Relaxed structures from a DFT study of interstitial H near the interface of Al2O3 on GaN(0001)

They can include metastable forms and reference structures, such as a clean host or a free molecule. Learned potentials proposed many of the starting structures, and made any amorphous part.

A periodic cell (Al104Ga150H9N150O158, charge -1), relaxed in HSE06:
571
Lattice="11.037 11.47 0 -11.92 11.47 0 -0.3313 -0.3754 23.6772" pbc="T T T"
N 2.527 4.009 0.046
N -3.61 5.499 0.041
N 0.793 10.098 0.037
N -4.058 16.973 0.048
N 0.352 21.569 0.041
N -0.524 4.786 0.094
N -3.179 13.931 0.123
N 8.276 13.921 0.082
N 2.081 15.481 0.083
N -0.966 16.262 0.133
N 0.336 1.69 0.155
N 4.744 6.266 0.181
N 1.69 7.089 0.216
N -4.512 8.555 0.154
N 6.963 8.558 0.158
N -7.569 9.365 0.186
N 3.905 9.372 0.187
N -5.374 11.642 0.236
N 6.093 11.644 0.236
N -0.108 13.165 0.201
N 4.309 17.738 0.173
N -1.43 7.828 0.293
N -2.321 10.889 0.285
N 9.161 10.896 0.287
N 1.242 18.541 0.262
N -1.873 19.309 0.295
Ga -1.018 3.004 0.731
Ga -8.929 10.633 0.74
Ga 2.544 10.632 0.746
Ga -6.758 12.954 0.673
Ga 4.717 12.957 0.676
Ga -9.752 13.657 0.661
Ga 1.715 13.67 0.708
Ga -4.572 15.213 0.683
Ga 6.912 15.21 0.671
Ga 4.29 4.468 0.773
Ga 1.229 5.264 0.759
Ga -1.886 5.99 0.819
Ga -4.914 6.749 0.776
Ga 3.478 7.579 0.823
Ga 0.344 8.361 0.833
Ga -5.806 9.829 0.831
Ga 5.667 9.832 0.832
Ga -0.512 11.342 0.803
Ga -1.446 14.486 0.781
Ga 3.87 15.943 0.753
Ga 0.783 16.722 0.809
Ga -2.345 17.483 0.809
Ga -5.369 18.224 0.781
Ga 3.043 19.047 0.824
Ga -0.099 19.842 0.842
Ga -0.948 22.834 0.822
Ga -2.788 9.079 0.889
Ga 8.687 9.094 0.891
Ga -3.617 12.201 0.858
Ga 7.857 12.205 0.852
N -1.059 2.955 2.643
N -9.746 13.62 2.587
N 4.27 4.484 2.73
N 1.247 5.348 2.667
N -4.94 6.786 2.734
N 6.525 6.79 2.738
N -8.928 10.609 2.704
N 2.541 10.631 2.71
N -0.525 11.386 2.744
N -6.713 12.909 2.661
N 4.739 12.917 2.665
N 1.668 13.68 2.677
N -1.421 14.452 2.729
N -4.532 15.204 2.68
N 6.933 15.206 2.669
N 3.859 15.965 2.714
N 0.783 16.742 2.749
N -1.838 5.992 2.765
N 3.447 7.582 2.756
N 0.351 8.354 2.766
N -2.748 9.087 2.81
N 8.725 9.102 2.812
N -5.824 9.854 2.766
N 5.648 9.859 2.766
N 10.964 11.418 2.757
N -3.623 12.163 2.783
N 7.833 12.155 2.776
N -2.31 17.494 2.758
N 3 19.031 2.759
N -0.087 19.815 2.775
Ga -8.475 12.4 3.321
Ga 2.989 12.413 3.344
Ga -6.304 14.695 3.333
Ga 5.193 14.692 3.333
Ga 0.385 1.825 3.386
Ga 2.433 3.946 3.385
Ga -0.451 4.669 3.406
Ga -3.614 5.496 3.358
Ga 4.746 6.26 3.359
Ga 1.676 7.065 3.378
Ga -1.412 7.782 3.389
Ga -4.515 8.566 3.406
Ga 6.957 8.573 3.406
Ga -7.606 9.356 3.373
Ga 3.871 9.364 3.375
Ga 0.794 10.122 3.404
Ga -2.295 10.881 3.401
Ga 9.197 10.907 3.4
Ga -5.405 11.657 3.369
Ga 6.064 11.657 3.369
Ga -0.091 13.176 3.363
Ga -3.2 13.96 3.373
Ga 8.268 13.955 3.351
Ga 2.104 15.455 3.364
Ga -0.981 16.229 3.392
Ga -4.085 16.974 3.363
Ga 4.329 17.744 3.358
Ga 1.231 18.526 3.396
Ga -1.861 19.285 3.393
Ga 0.349 21.613 3.403
H 0.797 3.456 4.03
N -3.637 5.521 5.314
N 4.767 6.298 5.317
N 1.665 7.043 5.336
N -1.418 7.817 5.343
N 6.966 8.59 5.35
N -7.611 9.358 5.326
N 3.866 9.36 5.328
N 0.785 10.109 5.349
N -2.293 10.886 5.349
N -5.4 11.654 5.32
N 6.076 11.655 5.32
N -8.497 12.41 5.293
N 2.982 12.409 5.305
N -0.092 13.165 5.321
N -3.175 13.942 5.329
N 8.3 13.943 5.318
N -6.265 14.695 5.298
N 5.201 14.697 5.296
N 2.099 15.455 5.323
N -0.976 16.221 5.345
N -4.069 16.989 5.317
N 4.316 17.762 5.313
N 1.225 18.51 5.344
N -1.857 19.278 5.345
N 0.335 1.642 5.376
N 2.589 4 5.375
N -0.564 4.779 5.387
N -4.512 8.59 5.35
N 9.18 10.874 5.351
N 0.346 21.567 5.35
Ga -4.066 3.739 5.946
Ga 4.336 4.508 5.942
Ga -4.95 6.796 5.948
Ga 3.43 7.564 5.948
Ga -6.739 12.923 5.943
Ga 4.746 12.92 5.948
Ga 3.875 15.971 5.926
Ga 2.094 2.211 5.969
Ga -0.956 2.964 5.974
Ga 1.225 5.251 5.983
Ga -1.878 6.036 5.976
Ga 6.531 6.799 5.95
Ga -8.046 7.57 5.952
Ga 0.346 8.317 5.983
Ga -2.731 9.095 5.972
Ga 8.743 9.093 5.973
Ga -5.844 9.872 5.957
Ga 5.635 9.872 5.959
Ga -8.936 10.637 5.969
Ga 2.545 10.63 5.974
Ga -0.528 11.387 5.993
Ga 10.945 11.365 6.01
Ga -3.632 12.154 5.961
Ga 7.853 12.156 5.956
Ga 1.664 13.672 5.975
Ga -1.41 14.434 5.979
Ga -4.511 15.208 5.952
Ga 0.785 16.731 5.988
Ga -2.309 17.496 5.967
Ga -0.094 19.79 5.987
N 2.099 2.2 7.944
N -0.961 2.953 7.948
N -4.066 3.742 7.9
N 4.328 4.517 7.891
N -1.88 6.031 7.932
N -4.941 6.816 7.896
N 6.544 6.817 7.898
N -8.053 7.575 7.903
N 3.428 7.575 7.903
N 0.348 8.315 7.942
N -2.714 9.095 7.926
N -5.846 9.883 7.906
N 5.632 9.883 7.908
N -8.945 10.63 7.923
N 2.533 10.632 7.925
N -3.626 12.143 7.916
N 7.852 12.141 7.915
N -6.744 12.923 7.895
N 4.733 12.923 7.896
N 1.656 13.672 7.938
N -1.399 14.423 7.942
N -4.502 15.211 7.904
N 3.871 15.983 7.872
N -2.311 17.492 7.919
N -0.093 19.78 7.944
N -3.156 20.56 7.927
N 1.218 5.264 7.968
N -11.996 11.362 7.971
N -0.515 11.377 7.951
N 0.777 16.73 7.962
Ga -2.739 2.456 8.535
Ga 2.575 3.981 8.535
Ga -6.71 6.302 8.488
Ga 4.772 6.304 8.493
Ga -4.501 8.618 8.512
Ga 6.979 8.618 8.514
Ga -7.615 9.367 8.536
Ga 3.864 9.365 8.536
Ga 6.072 11.675 8.55
Ga -3.181 13.926 8.538
Ga -6.282 14.705 8.508
Ga 5.195 14.707 8.5
Ga 2.13 15.449 8.543
Ga 0.349 1.668 8.62
Ga -0.575 4.752 8.57
Ga -3.638 5.53 8.558
Ga 1.677 7.056 8.572
Ga -1.413 7.793 8.585
Ga -10.685 10.081 8.616
Ga 0.791 10.084 8.61
Ga -2.284 10.882 8.575
Ga 9.192 10.879 8.581
Ga -5.409 11.675 8.55
Ga -8.498 12.404 8.581
Ga 2.982 12.403 8.582
Ga -0.091 13.141 8.629
Ga -1.014 16.22 8.578
Ga -4.076 17 8.556
Ga 1.236 18.526 8.574
Ga -1.853 19.26 8.583
N -6.696 6.321 10.413
N 4.785 6.324 10.419
N -4.488 8.67 10.446
N 6.99 8.67 10.448
N -6.286 14.726 10.435
N 5.189 14.728 10.428
N -2.74 2.459 10.475
N 2.602 3.979 10.505
N -3.667 5.535 10.522
N -1.407 7.758 10.542
N -7.625 9.378 10.479
N 3.853 9.379 10.479
N -2.259 10.889 10.525
N 9.215 10.888 10.53
N -5.431 11.72 10.5
N 6.045 11.721 10.499
N -8.519 12.397 10.54
N 2.957 12.4 10.54
N -3.178 13.93 10.475
N 2.159 15.448 10.506
N -4.105 17.006 10.52
N -1.849 19.225 10.54
N 0.345 1.637 10.627
N -0.604 4.748 10.553
N 1.699 7.032 10.562
N -10.672 10.017 10.583
N 0.805 10.021 10.578
N -0.095 13.109 10.628
N -1.044 16.216 10.554
N 1.257 18.5 10.561
Ga -4.088 3.721 11.048
Ga 1.223 5.217 10.998
Ga 0.782 16.688 11.004
Ga -1.004 2.932 11.134
Ga 4.376 4.558 11.069
Ga -4.965 6.874 11.066
Ga 6.514 6.875 11.068
Ga -7.987 7.589 11.08
Ga 3.491 7.59 11.082
Ga -2.704 9.112 11.088
Ga 8.774 9.112 11.09
Ga -5.847 9.925 11.057
Ga 5.632 9.926 11.056
Ga -1.446 14.402 11.141
Ga -4.528 15.192 11.05
Ga 3.936 16.029 11.069
Ga 2.123 2.217 11.196
Ga -8.938 10.617 11.208
Ga 2.54 10.617 11.206
Ga -3.638 12.146 11.164
Ga 7.838 12.147 11.165
Ga -6.771 12.993 11.165
Ga 4.708 12.995 11.161
Ga 1.682 13.688 11.205
Ga -1.944 6.023 11.267
Ga 0.341 8.238 11.25
Ga -11.987 11.273 11.29
Ga -0.508 11.272 11.293
Ga -2.385 17.493 11.269
Ga -0.101 19.708 11.252
H -3.6 12.112 12.704
H 7.867 12.112 12.706
O 1.093 5.032 12.833
O -4.89 7.394 12.831
O 6.592 7.392 12.833
O 0.65 16.503 12.836
O -7.592 7.511 12.883
O 3.89 7.514 12.884
O -2.4 8.968 12.919
O -6.146 9.998 12.874
O 5.335 9.998 12.874
O -7.116 13.402 12.941
O 4.36 13.406 12.935
O -4.606 14.847 12.875
O 6.87 14.845 12.873
O -7.164 16.243 12.925
O 4.315 16.245 12.921
O -2.839 20.434 12.921
O 1.841 2.461 13.04
O 1.395 13.936 13.047
O -1.086 3.006 13.078
O -2.444 6.141 13.133
O -0.242 10.711 13.092
O -8.919 10.841 13.098
O 2.56 10.841 13.096
O -1.529 14.478 13.08
O -2.884 17.609 13.134
O -0.685 22.179 13.091
O 0.228 7.856 13.164
O -0.213 19.325 13.165
Al -3.332 7.678 13.659
Al -6.321 14.773 13.745
Al 5.156 14.775 13.742
Al -3.771 19.147 13.661
Al 0.509 3.589 13.781
Al -6.179 8.386 13.801
Al 5.303 8.386 13.802
Al 0.063 15.064 13.788
Al -2.758 2.906 13.879
Al 4.033 6.08 13.912
Al 0.835 6.378 13.936
Al -7.31 10.893 13.938
Al 4.17 10.891 13.935
Al -3.201 14.376 13.886
Al 3.589 17.548 13.913
Al 0.393 17.85 13.939
Al -0.905 9.206 14.064
Al -1.345 20.679 14.064
Al -10.35 11.14 14.306
Al 1.13 11.14 14.308
Al -9.085 13.87 14.528
Al 2.388 13.874 14.536
O -3.268 12.804 14.749
O 8.206 12.804 14.745
O -0.292 5.239 14.826
O 2.431 6.202 14.752
O -4.508 8.624 14.848
O 6.972 8.624 14.849
O -0.734 16.707 14.827
O 1.988 17.671 14.756
Al -2.143 5.742 14.912
Al -2.585 17.212 14.914
O -7.222 9.421 14.971
O 4.26 9.423 14.973
O -6.393 11.941 15.014
O 5.082 11.944 15.009
O -7.798 15.043 15.01
O 3.674 15.053 15.004
O -6.392 6.867 15.053
O 5.087 6.868 15.056
O -1.839 7.629 15.102
O -2.278 19.096 15.104
O 0.413 0.787 15.167
O -2.513 4.026 15.174
O 0.709 9.629 15.235
O -2.032 10.25 15.21
O 9.446 10.252 15.212
O -8.883 12.223 15.229
O 2.591 12.223 15.228
O -0.028 12.256 15.173
O -5.263 14.447 15.223
O 6.206 14.449 15.224
O -2.949 15.494 15.181
O 0.266 21.101 15.235
O 1.35 3.146 15.35
Al -1.778 11.975 15.366
Al 9.7 11.979 15.359
O 0.902 14.618 15.36
Al -4.9 12.643 15.585
Al 6.576 12.645 15.583
O -3.954 5.946 15.663
O -4.394 17.414 15.662
Al -3.51 9.639 15.932
Al 7.969 9.64 15.934
Al -4.976 7.327 16.119
Al 6.504 7.327 16.12
Al -4.019 4.224 16.286
Al -4.459 15.693 16.289
Al 2.423 6.493 16.501
O -4.218 11.094 16.545
O 7.253 11.092 16.543
Al -7.426 12.313 16.504
Al 4.053 12.311 16.498
Al 1.979 17.958 16.506
Al 0.623 1.975 16.63
Al -0.159 5.072 16.628
Al 0.178 13.441 16.636
Al -0.606 16.531 16.629
Al -7.411 9.155 16.659
Al 4.072 9.16 16.661
Al -7.578 15.422 16.735
Al 3.904 15.425 16.731
O -1.158 1.459 16.822
O -8.897 8.215 16.835
O 2.588 8.219 16.837
O -1.595 12.912 16.837
O 0.747 6.507 16.885
Al 0.972 9.09 16.887
O 0.307 17.956 16.897
Al 0.532 20.569 16.889
O -1.75 5.827 16.953
Al -1.864 7.61 17.021
O -2.192 17.296 16.958
Al -2.303 19.079 17.022
O -3.511 8.28 17.077
O 7.97 8.277 17.077
O -5.769 12.902 17.201
O 5.706 12.901 17.199
O -6.153 8.053 17.346
O 5.329 8.059 17.349
O -8.1 13.834 17.313
O 3.373 13.834 17.293
O 3.229 5.217 17.407
O -0.716 8.902 17.435
O -5.998 15.985 17.371
O 5.48 15.984 17.373
O 2.791 16.683 17.411
O -1.153 20.367 17.437
O 0.002 3.563 17.501
O -7.502 10.749 17.455
O 3.975 10.754 17.459
O -0.464 15.022 17.509
O -2.973 3.822 17.767
O -3.414 15.291 17.773
Al -1.923 2.458 18.02
Al -2.355 13.931 18.025
Al -4.768 11.83 18.067
Al 6.705 11.826 18.065
O -10.441 12.852 18.109
O 1.056 12.864 18.12
O -9.93 9.852 18.471
O 1.546 9.853 18.47
Al -2.419 5.357 18.693
O 8.053 12.649 18.741
O -3.423 12.654 18.75
Al -2.858 16.829 18.698
O -1.785 7.218 18.99
Al -8.574 13.807 19.018
Al 2.856 13.797 18.981
O -2.226 18.687 18.998
Al -6.411 7.682 19.063
Al 5.069 7.687 19.065
Al -1.208 9.31 19.116
Al -1.65 20.775 19.12
O -5.571 10.793 19.241
O 5.905 10.795 19.248
Al 1.086 11.449 19.205
Al -10.395 11.451 19.198
Al -6.02 16.12 19.199
Al 5.447 16.114 19.202
O 2.149 3.678 19.349
O -0.636 11.025 19.314
O 1.684 15.151 19.349
O -1.079 22.488 19.316
Al 0.316 3.465 19.371
O -0.77 4.961 19.433
Al 2.93 5.33 19.371
O -6.833 6.016 19.416
O 4.652 6.017 19.405
O -7.741 8.81 19.412
O 3.739 8.817 19.42
O -2.799 10.122 19.365
O 8.677 10.117 19.353
Al -7.39 10.647 19.351
Al 4.086 10.656 19.358
Al -0.138 14.943 19.388
O -1.213 16.433 19.446
Al 2.487 16.79 19.377
O -0.922 2.2 19.491
O 1.67 6.648 19.452
O -1.363 13.671 19.506
O 1.231 18.114 19.462
O -8.524 12.071 19.59
O 2.946 12.075 19.596
O -3.946 5.209 19.701
Al 1.934 8.451 19.651
Al -2.065 11.975 19.685
Al 9.415 11.972 19.675
O -7.086 14.752 19.685
O 4.351 14.759 19.674
O -4.38 16.678 19.71
Al 1.493 19.919 19.653
Al -0.204 6.667 19.808
Al -0.642 18.137 19.817
O -4.991 8.105 19.942
O 6.487 8.107 19.948
Al -4.369 9.692 19.873
Al 7.111 9.694 19.878
O 0.107 8.502 20.076
O -0.333 19.968 20.079
O -10.335 11.188 21.125
O 1.135 11.191 21.134
O 0.537 3.633 21.286
O 3.055 5.143 21.29
O -7.498 10.612 21.305
O 3.968 10.624 21.32
O 6.273 13.567 21.321
O 0.092 15.104 21.314
O 2.608 16.604 21.304
O -2.605 12.101 21.416
O 8.864 12.099 21.4
O -5.184 13.574 21.362
O -0.711 6.317 21.541
O -9.443 8.656 21.47
O 2.033 8.658 21.466
O -8.513 13.757 21.517
O 2.951 13.757 21.544
O 5.363 16.249 21.53
O -6.113 16.258 21.542
O -2.525 3.854 21.567
O -4.237 9.759 21.64
O 7.246 9.759 21.643
Al -6.673 14.426 21.581
Al 4.789 14.421 21.56
O -2.956 15.332 21.594
O -1.147 17.789 21.557
Al -3.876 5.133 21.658
O -3.463 6.924 21.725
O -6.653 7.643 21.744
O 4.824 7.645 21.749
O -1.452 9.261 21.744
Al -8.748 11.921 21.662
Al 2.715 11.928 21.68
Al -4.317 16.606 21.665
O -3.901 18.396 21.732
O -1.892 20.737 21.741
Al 2.237 3.65 21.845
Al 0.472 9.597 21.771
Al 0.035 21.073 21.774
Al -0.877 4.516 21.9
Al -4.85 8.07 21.896
Al 6.628 8.072 21.9
Al -3.573 13.61 21.917
Al 7.883 13.603 21.885
Al 1.79 15.118 21.872
Al -1.314 15.995 21.93
Al 4.475 5.899 22.002
Al -7.818 9.005 22.011
Al 3.657 9.008 22.012
Al 4.037 17.368 21.991
Al -1.853 7.521 22.148
Al -2.714 10.476 22.145
Al 8.768 10.483 22.149
Al -2.293 19.002 22.148
H -0.023 1.273 22.815
H 1.367 6.777 22.878
H -5.666 11.233 22.895
H 5.797 11.238 22.895
H -0.463 12.771 22.86
H 0.906 18.194 22.922
N -8.808 11.972 23.617
N 4.811 14.339 23.646
N 2.647 11.988 23.653
N -6.667 14.343 23.657
